Relaxed surfaces of CoNi3O4 (I4/mmm)

Miller indices refer to the conventional cell with roughly a = 4.2 Å, c = 8.4 Å. A slab's termination, or an adsorbate's site, needn't be the most stable one. Unless it was free, the lattice is the bulk crystal's, which may come from another functional.

A (001) slab (6 Co, 18 Ni and 24 O atoms), relaxed in r2SCAN with the first 16 atoms held:
48
Lattice="5.9175 0 0 0 5.902 0 0 0 24.5138" pbc="T T F"
Ni 0 0.067 11.196
Co 2.959 0.067 11.196
O 1.479 1.542 11.196
O 4.438 1.542 11.196
Co 0 3.018 11.196
Ni 2.959 3.018 11.196
O 1.479 4.493 11.196
O 4.438 4.493 11.196
O 0 0.077 13.262
O 2.959 0.079 13.317
Ni 1.481 1.554 13.29
Ni 4.436 1.554 13.29
O 0 3.03 13.317
O 2.959 3.028 13.262
Ni 1.477 4.505 13.29
Ni 4.44 4.505 13.29
Co 0 0.001 7.006
O 1.48 1.499 7.029
O 4.437 1.499 7.029
Co 2.959 2.952 7.006
O 1.479 4.449 7.029
O 4.439 4.449 7.029
Ni 2.959 0.014 7.05
Ni 0 2.965 7.05
O 0 0.061 9.137
O 2.959 0.053 9.079
Ni 1.479 1.528 9.095
Ni 4.438 1.528 9.095
O 0 3.004 9.079
O 2.959 3.012 9.137
Ni 1.48 4.479 9.095
Ni 4.438 4.479 9.095
Co 0 0.086 15.395
Ni 2.959 0.089 15.392
O 1.478 1.562 15.375
O 4.44 1.562 15.375
Ni 0 3.04 15.392
Co 2.959 3.037 15.395
O 1.481 4.513 15.375
O 4.437 4.513 15.375
O 2.959 0.108 17.436
Ni 1.478 1.587 17.434
Ni 4.439 1.587 17.434
O 0 3.059 17.436
Ni 1.481 4.538 17.434
Ni 4.437 4.538 17.434
O 0 0.109 17.48
O 2.959 3.06 17.48
